Relaxed crystal structures

Cs4SrSn3Se9 (R3), relaxed in r2SCAN+rVV10:
{"group": "R3", "cell": {"a": 14.545, "c": 9.741}, "sites": [["Cs", "3a", 0, 0, 0], ["Cs", "9b", 0.0042, 0.5613, 0.3194], ["Sr", "3a", 0, 0, 0.4622], ["Sn", "9b", 0.0148, 0.4426, 0.9173], ["Se", "9b", 0.0266, 0.4329, 0.6547], ["Se", "9b", 0.0312, 0.8371, 0.2918], ["Se", "9b", 0.1718, 0.0548, 0.6875]]}

K4Sn3Se8 (Ccce), relaxed in r2SCAN+rVV10:
{"group": "Ccce", "origin": 2, "cell": {"a": 8.18, "b": 27.863, "c": 8.154}, "sites": [["K", "8f", 0, 0.5167, 0.25], ["K", "8f", 0, 0.6438, 0.25], ["Sn", "4a", 0, 0.25, 0.25], ["Sn", "8f", 0, 0.1235, 0.25], ["Se", "16i", 0.1649, 0.1892, 0.0853], ["Se", "16i", 0.1831, 0.0763, 0.4335]]}

Na2SnSe3 (Cc), relaxed in r2SCAN+rVV10:
{"group": "Cc", "cell": {"a": 14.26, "b": 7.587, "c": 7.926, "beta": 122.98}, "sites": [["Na", "4a", 0, 0.0467, 0], ["Na", "4a", 0.1842, 0.4222, 0.641], ["Sn", "4a", 0.3335, 0.0728, 1.1051], ["Se", "4a", 0.1624, 0.1087, 0.4304], ["Se", "4a", 0.3286, 0.3979, 1.0594], ["Se", "4a", 0.4639, 0.0521, 0.4964]]}
